Relaxed surfaces of Pt10As3Te17 (P1)

Miller indices refer to the conventional cell with roughly a = 10.6 Å, b = 14.5 Å, c = 5.3 Å, alpha = 90.0°, beta = 90.0°, gamma = 114.8°. A slab's termination, or an adsorbate's site, needn't be the most stable one. Unless it was free, the lattice is the bulk crystal's, which may come from another functional.

A (001) slab (6 As, 20 Pt and 34 Te atoms), relaxed in RPBE with the first 20 atoms held:
60
Lattice="10.6171 0 0 4.5505 13.1674 0 0 0 22.4496" pbc="T T F"
As 11.324 2.138 9.737
As 5.988 11.398 9.729
Te 4.465 0.826 9.928
Te 7.545 3.463 9.947
Te 3.71 4.77 9.932
Te 10.547 6.108 9.925
Te 6.749 7.444 9.932
Te 9.755 10.089 9.933
Te 13.614 8.793 9.961
Te 12.896 12.666 9.962
Te 2.097 0.353 12.488
Te 9.021 1.678 12.537
Te 5.205 2.987 12.523
Te 12.002 4.28 12.506
Te 8.214 5.649 12.523
Te 4.423 6.971 12.527
Te 11.262 8.303 12.524
Te 7.405 9.635 12.502
Te 10.529 12.217 12.513
As 14.291 10.912 12.732
Te 2.184 0.394 7.143
Te 5.287 3.024 7.133
Te 8.259 5.682 7.128
Te 4.481 6.993 7.137
Te 11.33 8.333 7.144
Te 7.485 9.645 7.134
Te 10.617 12.259 7.118
Te 9.055 1.711 7.163
Te 12.077 4.35 7.152
As 14.359 10.951 7.421
Pt 2.93 2.579 8.546
Pt 9.029 7.88 8.543
Pt 8.238 11.816 8.529
Pt 6.779 1.263 8.582
Pt 9.835 3.881 8.56
Pt 6.001 5.231 8.566
Pt 12.833 6.565 8.567
Pt 5.23 9.258 8.553
Pt 12.111 10.515 8.572
Pt 15.142 13.107 8.564
Pt 6.718 1.238 13.923
Pt 2.863 2.534 13.89
Pt 9.764 3.855 13.914
Pt 5.938 5.198 13.916
Pt 12.765 6.516 13.899
Pt 8.962 7.857 13.886
Pt 5.15 9.216 13.904
Pt 12.049 10.481 13.927
Pt 8.165 11.789 13.878
Pt 15.073 13.066 13.926
As 11.254 2.106 15.042
As 5.918 11.351 15.049
Te 4.396 0.792 15.313
Te 7.48 3.438 15.335
Te 3.644 4.735 15.316
Te 10.485 6.082 15.311
Te 6.706 7.411 15.332
Te 13.534 8.726 15.318
Te 9.667 10.05 15.332
Te 12.81 12.649 15.337

A (001) slab (6 As, 20 Pt and 34 Te atoms), relaxed in RPBE with the first 30 atoms held:
60
Lattice="10.6171 0 0 4.5505 13.1674 0 0 0 22.4496" pbc="T T F"
Te 2.184 0.394 5.893
Te 9.055 1.711 5.913
Te 5.287 3.024 5.883
Te 12.077 4.35 5.902
Te 8.259 5.682 5.878
Te 4.481 6.993 5.887
Te 11.33 8.333 5.894
Te 7.485 9.645 5.884
Te 10.617 12.259 5.868
As 14.359 10.951 6.171
Pt 6.779 1.263 7.332
Pt 2.93 2.579 7.296
Pt 9.835 3.881 7.31
Pt 6.001 5.231 7.316
Pt 12.833 6.565 7.317
Pt 9.029 7.88 7.293
Pt 5.23 9.258 7.303
Pt 12.111 10.515 7.322
Pt 8.238 11.816 7.279
Pt 15.142 13.107 7.314
As 11.324 2.138 8.487
As 5.988 11.398 8.479
Te 4.465 0.826 8.678
Te 7.545 3.463 8.697
Te 3.71 4.77 8.682
Te 10.547 6.108 8.675
Te 6.749 7.444 8.682
Te 13.614 8.793 8.711
Te 9.755 10.089 8.683
Te 12.896 12.666 8.712
Te 2.058 0.352 11.597
Te 5.181 2.991 11.62
Te 11.938 4.314 11.602
Te 8.134 5.705 11.623
Te 4.364 6.931 11.635
Te 7.362 9.614 11.639
Te 8.949 1.711 11.662
Te 11.208 8.321 11.684
Te 10.523 12.21 11.663
As 14.238 10.868 11.948
Pt 2.809 2.549 12.964
Pt 9.697 3.894 13.004
Pt 5.885 5.192 13.029
Pt 12.711 6.513 13.02
Pt 8.909 7.864 13.029
Pt 5.106 9.169 13.04
Pt 8.12 11.787 12.983
Pt 15.02 13.08 13.025
Pt 6.667 1.247 13.052
Pt 11.998 10.472 13.113
As 11.194 2.137 14.114
As 5.86 11.346 14.137
Te 4.33 0.806 14.407
Te 7.43 3.455 14.449
Te 3.589 4.719 14.42
Te 10.432 6.085 14.434
Te 6.655 7.38 14.471
Te 13.492 8.692 14.47
Te 9.592 10.059 14.483
Te 12.772 12.67 14.473

A (001) slab (6 As, 20 Pt and 34 Te atoms), relaxed in RPBE with the first 30 atoms held:
60
Lattice="10.6171 0 0 4.5505 13.1674 0 0 0 22.4496" pbc="T T F"
Te 4.396 0.792 5.887
Te 7.48 3.438 5.864
Te 3.644 4.735 5.883
Te 10.485 6.082 5.888
Te 6.706 7.411 5.868
Te 13.534 8.726 5.882
Te 9.667 10.05 5.868
Te 12.81 12.649 5.863
As 11.254 2.106 6.157
As 5.918 11.351 6.151
Pt 6.718 1.238 7.277
Pt 2.863 2.534 7.309
Pt 9.764 3.855 7.285
Pt 5.938 5.198 7.283
Pt 12.765 6.516 7.3
Pt 8.962 7.857 7.313
Pt 5.15 9.216 7.295
Pt 12.049 10.481 7.272
Pt 8.165 11.789 7.322
Pt 15.073 13.066 7.273
As 14.291 10.912 8.467
Te 2.097 0.353 8.712
Te 9.021 1.678 8.662
Te 5.205 2.987 8.676
Te 12.002 4.28 8.693
Te 8.214 5.649 8.676
Te 4.423 6.971 8.672
Te 11.262 8.303 8.675
Te 7.405 9.635 8.698
Te 10.529 12.217 8.686
Te 7.601 3.459 11.632
Te 3.77 4.77 11.634
Te 10.597 6.109 11.635
Te 6.819 7.401 11.606
Te 3.054 8.778 11.586
Te 9.772 10.093 11.619
Te 12.936 12.694 11.613
Te 4.498 0.833 11.68
As 11.366 2.184 11.929
As 6.035 11.397 11.918
Pt 6.825 1.27 13
Pt 9.875 3.912 13.041
Pt 6.057 5.222 12.998
Pt 2.269 6.568 12.984
Pt 9.079 7.88 13.007
Pt 5.287 9.225 13.001
Pt 12.159 10.513 12.954
Pt 4.567 13.122 13.032
Pt 2.982 2.601 13.063
Pt 8.288 11.817 13.074
As 3.79 10.926 14.119
Te 9.096 1.731 14.425
Te 12.127 4.387 14.438
Te 4.533 6.977 14.419
Te 11.382 8.344 14.394
Te 7.535 9.623 14.431
Te 10.69 12.246 14.448
Te 2.232 0.404 14.454
Te 5.354 3.035 14.459
Te 8.297 5.712 14.453

A (001) slab with H added as an adsorbate (6 As, 1 H, 20 Pt and 34 Te atoms), relaxed in RPBE with the first 30 atoms held:
61
Lattice="10.6171 0 0 4.5505 13.1674 0 0 0 22.4496" pbc="T T F"
Te 2.184 0.394 5.893
Te 9.055 1.711 5.913
Te 5.287 3.024 5.883
Te 12.077 4.35 5.902
Te 8.259 5.682 5.878
Te 4.481 6.993 5.887
Te 11.33 8.333 5.894
Te 7.485 9.645 5.884
Te 10.617 12.259 5.868
As 14.359 10.951 6.171
Pt 6.779 1.263 7.332
Pt 2.93 2.579 7.296
Pt 9.835 3.881 7.31
Pt 6.001 5.231 7.316
Pt 12.833 6.565 7.317
Pt 9.029 7.88 7.293
Pt 5.23 9.258 7.303
Pt 12.111 10.515 7.322
Pt 8.238 11.816 7.279
Pt 15.142 13.107 7.314
As 11.324 2.138 8.487
As 5.988 11.398 8.479
Te 4.465 0.826 8.678
Te 7.545 3.463 8.697
Te 3.71 4.77 8.682
Te 10.547 6.108 8.675
Te 6.749 7.444 8.682
Te 13.614 8.793 8.711
Te 9.755 10.089 8.683
Te 12.896 12.666 8.712
Te 2.111 0.183 11.548
Te 11.993 4.178 11.547
Te 8.955 1.568 11.572
Te 5.202 2.858 11.614
Te 8.201 5.536 11.636
Te 4.422 6.811 11.63
Te 10.557 12.068 11.633
Te 11.25 8.177 11.664
Te 7.414 9.471 11.651
As 14.282 10.757 11.919
Pt 2.878 2.416 12.95
Pt 6.705 1.11 13.016
Pt 9.746 3.742 12.985
Pt 5.934 5.058 13.022
Pt 12.759 6.376 12.998
Pt 8.962 7.714 13.028
Pt 5.159 9.071 13.046
Pt 8.167 11.653 12.977
Pt 15.046 12.915 13.002
Pt 12.035 10.34 13.084
As 11.252 1.985 14.022
As 5.918 11.231 14.169
Te 4.379 0.674 14.396
Te 7.483 3.306 14.429
Te 3.633 4.585 14.4
Te 10.49 5.927 14.42
Te 13.533 8.567 14.443
Te 12.806 12.538 14.44
Te 6.705 7.248 14.464
Te 9.64 9.922 14.472
H 11.331 2.148 15.562

A (001) slab with H added as an adsorbate (6 As, 1 H, 20 Pt and 34 Te atoms), relaxed in RPBE with the first 30 atoms held:
61
Lattice="10.6171 0 0 4.5505 13.1674 0 0 0 22.4496" pbc="T T F"
Te 4.396 0.792 5.887
Te 7.48 3.438 5.864
Te 3.644 4.735 5.883
Te 10.485 6.082 5.888
Te 6.706 7.411 5.868
Te 13.534 8.726 5.882
Te 9.667 10.05 5.868
Te 12.81 12.649 5.863
As 11.254 2.106 6.157
As 5.918 11.351 6.151
Pt 6.718 1.238 7.277
Pt 2.863 2.534 7.309
Pt 9.764 3.855 7.285
Pt 5.938 5.198 7.283
Pt 12.765 6.516 7.3
Pt 8.962 7.857 7.313
Pt 5.15 9.216 7.295
Pt 12.049 10.481 7.272
Pt 8.165 11.789 7.322
Pt 15.073 13.066 7.273
As 14.291 10.912 8.467
Te 2.097 0.353 8.712
Te 9.021 1.678 8.662
Te 5.205 2.987 8.676
Te 12.002 4.28 8.693
Te 8.214 5.649 8.676
Te 4.423 6.971 8.672
Te 11.262 8.303 8.675
Te 7.405 9.635 8.698
Te 10.529 12.217 8.686
Te 13.638 8.856 11.501
Te 12.89 12.804 11.525
Te 4.48 0.932 11.608
Te 7.579 3.56 11.589
Te 3.752 4.867 11.582
Te 10.57 6.188 11.596
Te 6.794 7.523 11.579
Te 9.791 10.181 11.588
As 6.048 11.506 11.792
As 11.345 2.244 11.862
Pt 6.796 1.364 12.943
Pt 12.864 6.657 12.933
Pt 5.272 9.328 12.939
Pt 12.122 10.599 12.925
Pt 10.614 0.056 12.982
Pt 2.965 2.686 13.003
Pt 9.854 3.978 12.998
Pt 6.035 5.326 12.954
Pt 9.064 7.97 12.97
Pt 8.271 11.909 12.996
As 14.383 11.029 13.971
Te 2.218 0.489 14.388
Te 9.055 1.81 14.387
Te 5.33 3.13 14.403
Te 12.11 4.467 14.381
Te 8.277 5.796 14.409
Te 4.506 7.08 14.373
Te 11.367 8.425 14.359
Te 7.51 9.725 14.374
Te 10.656 12.344 14.399
H 14.369 10.904 15.515
